Relaxed structures from a DFT study of Ti substituting for Al at the Σ3 (111)[1-10] symmetric tilt grain boundary in CsCl-type RhAl

They can include metastable forms and reference structures, such as a clean host or a free molecule. Learned potentials proposed many of the starting structures, and made any amorphous part.

A periodic cell (Al63Rh64Ti), relaxed in r2SCAN:
128
Lattice="11.9142 0 0 0 11.9142 0 0 0 11.9142" pbc="T T T"
Rh 5.957 5.958 0.001
Rh 8.934 5.958 0.001
Rh 5.957 8.934 0
Rh 8.934 8.934 0
Ti 1.488 1.489 1.49
Al 4.479 1.489 1.489
Al 7.445 1.489 1.49
Al 10.412 1.489 1.49
Al 1.489 4.478 1.49
Al 4.47 4.47 1.489
Al 7.446 4.467 1.489
Al 10.421 4.47 1.49
Al 1.488 7.446 1.49
Al 4.467 7.446 1.49
Al 7.445 7.446 1.49
Al 10.424 7.446 1.49
Al 1.488 10.415 1.49
Al 4.47 10.422 1.49
Al 7.445 10.425 1.49
Al 10.421 10.423 1.49
Rh 2.987 2.985 2.987
Rh 5.959 2.981 2.982
Rh 8.933 2.981 2.981
Rh 11.906 2.986 2.987
Rh 2.98 5.959 2.981
Rh 5.957 5.958 2.979
Rh 8.934 5.958 2.979
Rh 11.911 5.959 2.981
Rh 2.98 8.933 2.981
Rh 5.957 8.934 2.979
Rh 8.934 8.934 2.979
Rh 11.912 8.933 2.981
Rh 2.986 11.906 2.987
Rh 5.958 11.912 2.981
Rh 8.932 11.912 2.982
Rh 11.905 11.907 2.988
Al 1.488 1.489 4.48
Al 4.47 1.489 4.472
Al 7.446 1.489 4.468
Al 10.421 1.489 4.472
Al 1.489 4.47 4.471
Al 4.475 4.475 4.477
Al 7.446 4.468 4.469
Al 10.416 4.475 4.477
Al 1.488 7.446 4.468
Al 4.468 7.446 4.47
Al 7.445 7.446 4.468
Al 10.423 7.446 4.47
Al 1.488 10.422 4.471
Al 4.475 10.417 4.476
Al 7.445 10.424 4.47
Al 10.416 10.417 4.476
Rh 5.957 0 5.959
Rh 8.934 0 5.959
Rh 2.98 2.981 5.96
Rh 5.958 2.978 5.958
Rh 8.934 2.978 5.959
Rh 11.911 2.981 5.96
Rh -0.001 5.958 5.959
Rh 2.978 5.958 5.959
Rh 5.958 5.958 5.959
Rh 8.933 5.958 5.959
Rh -0.001 8.934 5.958
Rh 2.978 8.934 5.959
Rh 5.958 8.934 5.959
Rh 8.933 8.934 5.959
Rh 2.98 11.912 5.96
Rh 11.911 11.911 5.96
Al 1.488 1.489 7.447
Al 4.467 1.489 7.447
Al 7.445 1.489 7.447
Al 10.424 1.489 7.447
Al 1.488 4.467 7.447
Al 4.468 4.469 7.447
Al 7.445 4.466 7.447
Al 10.423 4.469 7.447
Al 1.488 7.446 7.447
Al 4.466 7.446 7.447
Al 7.445 7.446 7.447
Al 10.425 7.446 7.447
Al 1.489 10.425 7.447
Al 4.468 10.424 7.447
Al 7.446 10.426 7.447
Al 10.423 10.424 7.447
Rh 5.957 0 8.935
Rh 8.933 0 8.935
Rh 2.98 2.981 8.934
Rh 5.957 2.978 8.935
Rh 8.934 2.978 8.935
Rh 11.911 2.98 8.934
Rh -0.001 5.958 8.935
Rh 2.978 5.958 8.935
Rh 5.958 5.959 8.935
Rh 8.933 5.959 8.935
Rh -0.001 8.934 8.935
Rh 2.978 8.934 8.935
Rh 5.958 8.934 8.935
Rh 8.933 8.934 8.935
Rh 2.98 11.912 8.934
Rh 11.911 11.912 8.934
Al 1.488 1.489 10.414
Al 4.47 1.489 10.422
Al 7.445 1.489 10.425
Al 10.421 1.489 10.422
Al 1.488 4.47 10.423
Al 4.475 4.475 10.418
Al 7.446 4.468 10.424
Al 10.416 4.475 10.417
Al 1.488 7.446 10.425
Al 4.468 7.446 10.424
Al 7.445 7.446 10.426
Al 10.423 7.446 10.424
Al 1.488 10.423 10.423
Al 4.475 10.417 10.417
Al 7.445 10.424 10.424
Al 10.416 10.417 10.417
Rh 2.986 2.986 11.906
Rh 5.959 2.98 11.912
Rh 8.933 2.98 11.912
Rh 11.905 2.986 11.907
Rh 2.979 5.96 11.913
Rh 11.911 5.959 11.912
Rh 2.98 8.934 11.913
Rh 11.911 8.934 11.913
Rh 2.985 11.907 11.907
Rh 5.958 11.912 11.912
Rh 8.932 11.911 11.912
Rh 11.904 11.907 11.906

A periodic cell (Al55Rh56Ti), relaxed in r2SCAN with the first 20 atoms held:
112
Lattice="8.4246 0 0 4.2123 7.2959 0 0 0 24.8671" pbc="T T T"
Rh 2.106 1.216 0
Rh 6.318 1.216 0
Rh 4.212 4.864 0
Rh 8.425 4.864 0
Al 0 0 1.223
Al 4.212 0 1.223
Al 2.106 3.648 1.223
Al 6.318 3.648 1.223
Rh 4.212 2.432 1.934
Rh 8.425 2.432 1.934
Rh 6.318 6.08 1.934
Rh 10.531 6.08 1.934
Rh 4.212 2.432 22.933
Rh 8.425 2.432 22.933
Rh 6.318 6.08 22.933
Rh 10.531 6.08 22.933
Al 0 0 23.644
Al 4.212 0 23.644
Al 2.106 3.648 23.644
Al 6.318 3.648 23.644
Al 2.106 1.216 2.707
Al 6.319 1.216 2.706
Al 4.212 4.864 2.707
Al 8.424 4.863 2.705
Rh 0 -0.001 3.675
Rh 2.105 3.648 3.676
Rh 6.319 3.648 3.676
Rh 8.424 7.294 3.676
Al 4.212 2.431 4.468
Al 8.425 2.431 4.475
Al 6.318 6.079 4.475
Al 10.531 6.078 4.475
Rh 2.106 1.214 5.354
Rh 6.319 1.214 5.353
Rh 4.212 4.863 5.354
Rh 8.424 4.862 5.355
Al 4.212 0 6.213
Al 2.108 3.644 6.212
Al 6.317 3.644 6.212
Al 4.212 7.293 6.213
Rh 4.212 2.429 7.071
Rh 8.424 2.429 7.069
Rh 6.318 6.076 7.069
Rh 10.53 6.076 7.069
Al 2.104 1.21 7.945
Al 6.32 1.21 7.945
Al 4.212 4.862 7.945
Al 8.424 4.86 7.933
Rh 6.328 3.649 8.756
Rh 10.52 3.649 8.757
Rh 4.212 7.292 8.759
Rh 8.424 7.279 8.758
Ti 4.212 2.427 9.747
Al 8.424 2.425 9.72
Al 6.316 6.076 9.72
Al 10.532 6.076 9.72
Rh 2.1 1.208 10.504
Rh 6.324 1.207 10.504
Rh 4.213 4.865 10.502
Rh 8.425 4.858 10.482
Al 6.344 3.659 11.225
Al 10.505 3.659 11.225
Al 4.212 7.291 11.224
Al 8.424 7.261 11.225
Rh 4.212 2.427 12.435
Rh 8.425 2.43 12.443
Rh 6.319 6.076 12.443
Rh 10.529 6.076 12.443
Al 2.106 3.64 13.671
Al 6.318 3.64 13.671
Al 4.212 7.288 13.666
Al 8.424 7.288 13.671
Rh 2.11 1.211 14.376
Rh 6.314 1.211 14.376
Rh 4.212 4.852 14.375
Rh 8.424 4.857 14.382
Al 4.212 2.425 15.171
Al 8.424 2.424 15.152
Al 6.317 6.073 15.152
Al 10.531 6.073 15.152
Rh 2.106 3.642 16.121
Rh 6.318 3.642 16.121
Rh 4.212 7.29 16.116
Rh 8.424 7.29 16.121
Al 2.105 1.21 16.921
Al 6.319 1.21 16.921
Al 4.212 4.859 16.921
Al 8.424 4.858 16.922
Rh 4.212 2.427 17.802
Rh 8.424 2.426 17.798
Rh 6.318 6.075 17.798
Rh 10.531 6.075 17.798
Al 2.106 3.644 18.657
Al 6.318 3.644 18.657
Al 4.212 7.292 18.656
Al 8.424 7.292 18.657
Rh 2.106 1.214 19.513
Rh 6.318 1.213 19.513
Rh 4.212 4.861 19.513
Rh 8.424 4.861 19.513
Al 4.212 2.43 20.393
Al 8.424 2.43 20.392
Al 6.318 6.078 20.392
Al 10.531 6.078 20.392
Rh 2.106 3.647 21.192
Rh 6.319 3.647 21.192
Rh 4.212 7.295 21.192
Rh 8.424 7.294 21.192
Al 2.106 1.215 22.16
Al 6.318 1.215 22.16
Al 4.212 4.864 22.159
Al 8.425 4.864 22.16

A periodic cell (Al55Rh56Ti), relaxed in r2SCAN with the first 20 atoms held:
112
Lattice="8.4246 0 0 4.2123 7.2959 0 0 0 24.8671" pbc="T T T"
Rh 2.106 1.216 0
Rh 6.318 1.216 0
Rh 4.212 4.864 0
Rh 8.425 4.864 0
Al 0 0 1.223
Al 4.212 0 1.223
Al 2.106 3.648 1.223
Al 6.318 3.648 1.223
Rh 4.212 2.432 1.934
Rh 8.425 2.432 1.934
Rh 6.318 6.08 1.934
Rh 10.531 6.08 1.934
Rh 4.212 2.432 22.933
Rh 8.425 2.432 22.933
Rh 6.318 6.08 22.933
Rh 10.531 6.08 22.933
Al 0 0 23.644
Al 4.212 0 23.644
Al 2.106 3.648 23.644
Al 6.318 3.648 23.644
Al 2.106 1.216 2.707
Al 6.318 1.216 2.707
Al 4.212 4.864 2.707
Al 8.424 4.864 2.705
Rh 2.105 3.648 3.675
Rh 6.319 3.648 3.675
Rh 4.212 7.295 3.674
Rh 8.424 7.294 3.674
Al 4.212 2.43 4.474
Al 8.424 2.431 4.473
Al 6.319 6.079 4.473
Al 10.53 6.079 4.473
Rh 2.107 1.215 5.354
Rh 6.317 1.215 5.354
Rh 4.212 4.861 5.354
Rh 8.424 4.863 5.354
Al 2.107 3.645 6.209
Al 6.317 3.645 6.209
Al 4.212 7.294 6.203
Al 8.424 7.294 6.209
Rh 4.212 2.428 7.07
Rh 8.424 2.428 7.064
Rh 6.317 6.077 7.064
Rh 10.532 6.077 7.065
Al 2.105 1.211 7.942
Al 6.319 1.211 7.942
Al 4.212 4.861 7.944
Al 8.424 4.859 7.943
Rh 2.107 3.642 8.747
Rh 6.317 3.642 8.747
Rh 8.424 7.292 8.747
Rh 4.212 7.292 8.757
Al 4.212 2.427 9.701
Al 8.424 2.443 9.702
Al 6.331 6.066 9.702
Al 10.517 6.066 9.702
Rh 2.107 1.21 10.492
Rh 6.317 1.211 10.493
Rh 4.212 4.857 10.495
Rh 8.424 4.859 10.498
Al 2.107 3.641 11.21
Al 6.316 3.641 11.21
Al 8.424 7.293 11.21
Ti 4.212 7.291 11.262
Rh 4.212 2.428 12.415
Rh 8.424 2.447 12.411
Rh 6.332 6.069 12.411
Rh 10.515 6.069 12.412
Al 6.323 3.644 13.66
Al 10.525 3.644 13.66
Al 4.211 7.288 13.745
Al 8.423 7.283 13.66
Rh 2.105 1.21 14.368
Rh 6.317 1.21 14.367
Rh 4.211 4.857 14.368
Rh 8.424 4.857 14.407
Al 4.211 2.426 15.146
Al 8.423 2.431 15.154
Al 6.322 6.071 15.155
Al 10.525 6.071 15.155
Rh 4.211 0 16.118
Rh 2.111 3.639 16.118
Rh 6.312 3.639 16.118
Rh 4.211 7.291 16.148
Al 2.108 1.212 16.92
Al 6.315 1.212 16.92
Al 4.211 4.856 16.92
Al 8.424 4.858 16.928
Rh 4.212 2.428 17.802
Rh 8.424 2.428 17.803
Rh 6.318 6.075 17.803
Rh 10.529 6.075 17.803
Al 2.106 3.644 18.656
Al 6.318 3.644 18.656
Al 4.212 7.293 18.67
Al 8.424 7.293 18.656
Rh 2.106 1.214 19.513
Rh 6.317 1.214 19.513
Rh 4.212 4.861 19.513
Rh 8.424 4.862 19.515
Al 4.212 2.43 20.392
Al 8.424 2.431 20.393
Al 6.318 6.078 20.393
Al 10.53 6.078 20.393
Rh 2.106 3.647 21.192
Rh 6.318 3.647 21.192
Rh 4.212 7.295 21.194
Rh 8.424 7.295 21.192
Al 2.106 1.216 22.159
Al 6.318 1.216 22.159
Al 4.212 4.863 22.159
Al 8.424 4.864 22.161

A slab (Al55Rh56Ti), relaxed in r2SCAN with the first 20 atoms held:
112
Lattice="8.4246 0 0 4.2123 7.2959 0 0 0 36.31" pbc="T T F"
Rh 4.208 2.438 16.63
Rh 8.42 2.438 16.63
Rh 6.314 6.086 16.63
Rh 10.526 6.086 16.63
Al 4.208 0.006 17.323
Al 8.421 0.006 17.323
Al 6.314 3.654 17.323
Al 10.527 3.654 17.323
Rh 2.102 1.222 18.542
Rh 6.314 1.222 18.542
Rh 4.208 4.87 18.542
Rh 8.42 4.87 18.542
Al 4.208 0.006 19.759
Al 8.421 0.006 19.759
Al 6.314 3.654 19.759
Al 10.527 3.654 19.759
Rh 4.208 2.438 20.448
Rh 8.42 2.438 20.448
Rh 6.314 6.086 20.448
Rh 10.526 6.086 20.448
Rh 4.208 2.439 6.488
Rh 8.42 2.428 6.492
Rh 6.304 6.093 6.492
Rh 10.536 6.092 6.492
Al 8.42 0.007 7.087
Al 6.338 3.669 7.11
Al 10.502 3.669 7.109
Al 8.42 7.276 7.111
Rh 2.08 1.21 8.07
Rh 6.335 1.21 8.071
Rh 4.208 4.895 8.07
Rh 8.42 4.871 8.093
Ti 4.208 2.439 8.777
Al 8.42 2.44 8.886
Al 6.316 6.086 8.887
Al 10.525 6.086 8.886
Rh 8.42 0.006 9.795
Rh 6.323 3.66 9.789
Rh 10.517 3.66 9.789
Rh 8.42 7.291 9.789
Al 2.105 1.223 10.589
Al 6.311 1.223 10.589
Al 4.208 4.866 10.588
Al 8.42 4.869 10.604
Rh 4.208 2.438 11.505
Rh 8.42 2.439 11.498
Rh 6.315 6.085 11.498
Rh 10.525 6.085 11.498
Al 4.208 0.007 12.318
Al 8.42 0.005 12.318
Al 6.312 3.652 12.318
Al 10.528 3.652 12.318
Rh 2.101 1.221 13.199
Rh 6.315 1.221 13.199
Rh 4.208 4.87 13.199
Rh 8.42 4.87 13.2
Al 4.208 2.437 14.077
Al 8.42 2.436 14.074
Al 6.313 6.085 14.073
Al 10.527 6.085 14.073
Rh 4.208 0.005 14.876
Rh 8.42 0.005 14.877
Rh 6.314 3.653 14.876
Rh 10.526 3.653 14.876
Al 2.101 1.222 15.834
Al 6.314 1.221 15.834
Al 4.208 4.87 15.834
Al 8.42 4.869 15.835
Al 2.102 1.222 21.247
Al 6.314 1.222 21.247
Al 4.208 4.87 21.247
Al 8.42 4.87 21.248
Rh 4.208 0.005 22.202
Rh 8.42 0.005 22.202
Rh 6.314 3.653 22.202
Rh 10.526 3.653 22.202
Al 4.208 2.438 23.013
Al 8.42 2.438 23.013
Al 6.314 6.085 23.013
Al 10.526 6.085 23.013
Rh 2.102 1.222 23.878
Rh 6.314 1.222 23.878
Rh 4.208 4.87 23.878
Rh 8.42 4.87 23.878
Al 4.208 0.006 24.754
Al 8.42 0.006 24.754
Al 6.314 3.654 24.754
Al 10.526 3.654 24.754
Rh 4.208 2.438 25.588
Rh 8.42 2.438 25.588
Rh 6.314 6.086 25.588
Rh 10.526 6.086 25.588
Al 2.102 1.222 26.476
Al 6.314 1.222 26.476
Al 4.208 4.87 26.476
Al 8.42 4.87 26.476
Rh 4.208 0.007 27.26
Rh 8.42 0.007 27.26
Rh 6.314 3.655 27.26
Rh 10.526 3.655 27.26
Al 4.208 2.439 28.317
Al 8.42 2.439 28.317
Al 6.314 6.087 28.317
Al 10.526 6.087 28.317
Rh 2.102 1.223 28.96
Rh 6.314 1.223 28.96
Rh 4.208 4.871 28.96
Rh 8.42 4.871 28.96
Al 4.208 0.006 29.819
Al 8.42 0.006 29.819
Al 6.314 3.654 29.819
Al 10.526 3.654 29.819

A slab (Al55Rh56Ti), relaxed in r2SCAN with the first 20 atoms held:
112
Lattice="8.4246 0 0 4.2123 7.2959 0 0 0 36.31" pbc="T T F"
Rh 4.208 2.438 16.63
Rh 8.42 2.438 16.63
Rh 6.314 6.086 16.63
Rh 10.526 6.086 16.63
Al 4.208 0.006 17.323
Al 8.421 0.006 17.323
Al 6.314 3.654 17.323
Al 10.527 3.654 17.323
Rh 2.102 1.222 18.542
Rh 6.314 1.222 18.542
Rh 4.208 4.87 18.542
Rh 8.42 4.87 18.542
Al 4.208 0.006 19.759
Al 8.421 0.006 19.759
Al 6.314 3.654 19.759
Al 10.527 3.654 19.759
Rh 4.208 2.438 20.448
Rh 8.42 2.438 20.448
Rh 6.314 6.086 20.448
Rh 10.526 6.086 20.448
Rh 4.208 2.438 6.502
Rh 8.42 2.438 6.502
Rh 6.314 6.086 6.502
Rh 10.526 6.086 6.502
Al 4.208 0.007 7.135
Al 8.42 0.007 7.135
Al 6.314 3.655 7.135
Al 10.526 3.655 7.135
Rh 2.102 1.222 8.093
Rh 6.314 1.222 8.093
Rh 4.208 4.87 8.093
Rh 8.42 4.87 8.093
Al 4.208 2.439 8.889
Al 8.42 2.439 8.889
Al 6.314 6.087 8.889
Al 10.527 6.087 8.889
Rh 4.208 0.006 9.8
Rh 8.42 0.006 9.8
Rh 6.314 3.654 9.8
Rh 10.526 3.654 9.8
Al 2.102 1.222 10.592
Al 6.314 1.222 10.592
Al 4.208 4.87 10.592
Al 8.42 4.87 10.592
Rh 4.208 2.438 11.5
Rh 8.42 2.438 11.5
Rh 6.314 6.086 11.5
Rh 10.526 6.086 11.5
Al 4.208 0.005 12.32
Al 8.42 0.005 12.32
Al 6.314 3.653 12.32
Al 10.526 3.653 12.32
Rh 2.102 1.222 13.199
Rh 6.314 1.222 13.199
Rh 4.208 4.87 13.199
Rh 8.42 4.87 13.199
Al 4.208 2.437 14.074
Al 8.42 2.437 14.074
Al 6.314 6.085 14.073
Al 10.526 6.085 14.074
Rh 4.208 0.005 14.877
Rh 8.42 0.005 14.877
Rh 6.314 3.654 14.877
Rh 10.526 3.654 14.877
Al 2.102 1.222 15.834
Al 6.314 1.222 15.834
Al 4.208 4.87 15.834
Al 8.42 4.87 15.833
Al 2.102 1.222 21.247
Al 6.314 1.222 21.247
Al 4.208 4.869 21.247
Al 8.42 4.869 21.246
Rh 4.208 0.004 22.201
Rh 8.42 0.005 22.202
Rh 6.315 3.653 22.202
Rh 10.526 3.653 22.202
Al 4.208 2.437 23.012
Al 8.42 2.437 23.012
Al 6.314 6.084 23.012
Al 10.526 6.084 23.012
Rh 2.102 1.22 23.876
Rh 6.314 1.22 23.876
Rh 4.208 4.869 23.875
Rh 8.42 4.869 23.876
Al 4.208 0.01 24.757
Al 8.42 0.004 24.761
Al 2.107 3.649 24.756
Al 6.309 3.649 24.756
Rh 4.208 2.435 25.601
Rh 8.42 2.434 25.582
Rh 6.313 6.084 25.582
Rh 10.527 6.084 25.582
Al 2.109 1.223 26.48
Al 6.307 1.223 26.48
Al 4.208 4.86 26.48
Al 8.42 4.866 26.461
Rh 8.42 0.003 27.278
Rh 6.324 3.657 27.265
Rh 10.516 3.657 27.265
Rh 8.42 7.286 27.267
Al 8.42 2.444 28.301
Al 6.321 6.079 28.299
Al 10.52 6.079 28.3
Ti 4.208 2.435 28.448
Rh 2.079 1.207 28.967
Rh 6.337 1.207 28.967
Rh 4.208 4.891 28.968
Rh 8.42 4.868 28.954
Al 6.352 3.67 29.843
Al 10.489 3.67 29.843
Al 8.42 7.256 29.843
Al 8.42 0.003 29.851

A slab (Al55Rh56Ti), relaxed in r2SCAN with the first 20 atoms held:
112
Lattice="8.4246 0 0 4.2123 7.2959 0 0 0 36.31" pbc="T T F"
Rh 4.208 2.438 16.63
Rh 8.42 2.438 16.63
Rh 6.314 6.086 16.63
Rh 10.526 6.086 16.63
Al 4.208 0.006 17.323
Al 8.421 0.006 17.323
Al 6.314 3.654 17.323
Al 10.527 3.654 17.323
Rh 2.102 1.222 18.542
Rh 6.314 1.222 18.542
Rh 4.208 4.87 18.542
Rh 8.42 4.87 18.542
Al 4.208 0.006 19.759
Al 8.421 0.006 19.759
Al 6.314 3.654 19.759
Al 10.527 3.654 19.759
Rh 4.208 2.438 20.448
Rh 8.42 2.438 20.448
Rh 6.314 6.086 20.448
Rh 10.526 6.086 20.448
Rh 4.208 2.438 6.514
Rh 8.42 2.38 6.468
Rh 6.264 6.113 6.468
Rh 10.576 6.113 6.468
Al 4.208 0.009 7.114
Ti 8.42 0.005 7.134
Al 6.311 3.652 7.114
Al 10.529 3.652 7.114
Rh 2.112 1.227 8.083
Rh 6.304 1.227 8.083
Rh 4.208 4.857 8.084
Rh 8.42 4.869 8.075
Al 4.208 2.437 8.905
Al 8.42 2.442 8.884
Al 6.318 6.083 8.884
Al 10.523 6.083 8.884
Rh 4.208 0.003 9.794
Rh 8.42 0.005 9.792
Rh 6.316 3.654 9.794
Rh 10.524 3.654 9.794
Al 2.104 1.222 10.596
Al 6.312 1.222 10.596
Al 4.208 4.867 10.597
Al 8.42 4.869 10.589
Rh 4.208 2.437 11.5
Rh 8.42 2.434 11.497
Rh 6.311 6.087 11.497
Rh 10.529 6.087 11.497
Al 4.208 0.003 12.319
Al 8.42 0.004 12.329
Al 6.315 3.654 12.319
Al 10.525 3.654 12.319
Rh 2.102 1.222 13.2
Rh 6.314 1.222 13.2
Rh 4.208 4.869 13.199
Rh 8.42 4.869 13.194
Al 4.208 2.437 14.076
Al 8.42 2.438 14.074
Al 6.315 6.084 14.074
Al 10.526 6.084 14.074
Rh 4.208 0.005 14.876
Rh 8.42 0.005 14.879
Rh 6.314 3.653 14.876
Rh 10.526 3.653 14.876
Al 2.102 1.222 15.835
Al 6.314 1.222 15.835
Al 4.208 4.869 15.835
Al 8.42 4.87 15.834
Al 2.102 1.222 21.247
Al 6.314 1.222 21.247
Al 4.208 4.87 21.247
Al 8.42 4.87 21.247
Rh 4.208 0.005 22.202
Rh 8.42 0.005 22.201
Rh 6.314 3.653 22.202
Rh 10.526 3.653 22.201
Al 4.208 2.438 23.013
Al 8.42 2.438 23.013
Al 6.314 6.085 23.013
Al 10.526 6.085 23.013
Rh 2.102 1.222 23.878
Rh 6.314 1.222 23.878
Rh 4.208 4.87 23.878
Rh 8.42 4.87 23.878
Al 4.208 0.006 24.753
Al 8.42 0.006 24.753
Al 6.314 3.654 24.753
Al 10.526 3.654 24.753
Rh 4.208 2.438 25.588
Rh 8.42 2.438 25.588
Rh 6.314 6.086 25.588
Rh 10.526 6.086 25.588
Al 2.102 1.222 26.476
Al 6.314 1.222 26.476
Al 4.208 4.87 26.476
Al 8.42 4.87 26.476
Rh 4.208 0.007 27.26
Rh 8.42 0.007 27.26
Rh 6.314 3.655 27.26
Rh 10.526 3.655 27.26
Al 4.208 2.439 28.316
Al 8.42 2.439 28.317
Al 6.314 6.087 28.317
Al 10.526 6.087 28.317
Rh 2.102 1.223 28.96
Rh 6.314 1.223 28.96
Rh 4.208 4.871 28.96
Rh 8.42 4.871 28.96
Al 4.208 0.006 29.818
Al 8.42 0.006 29.818
Al 6.314 3.654 29.818
Al 10.526 3.654 29.818
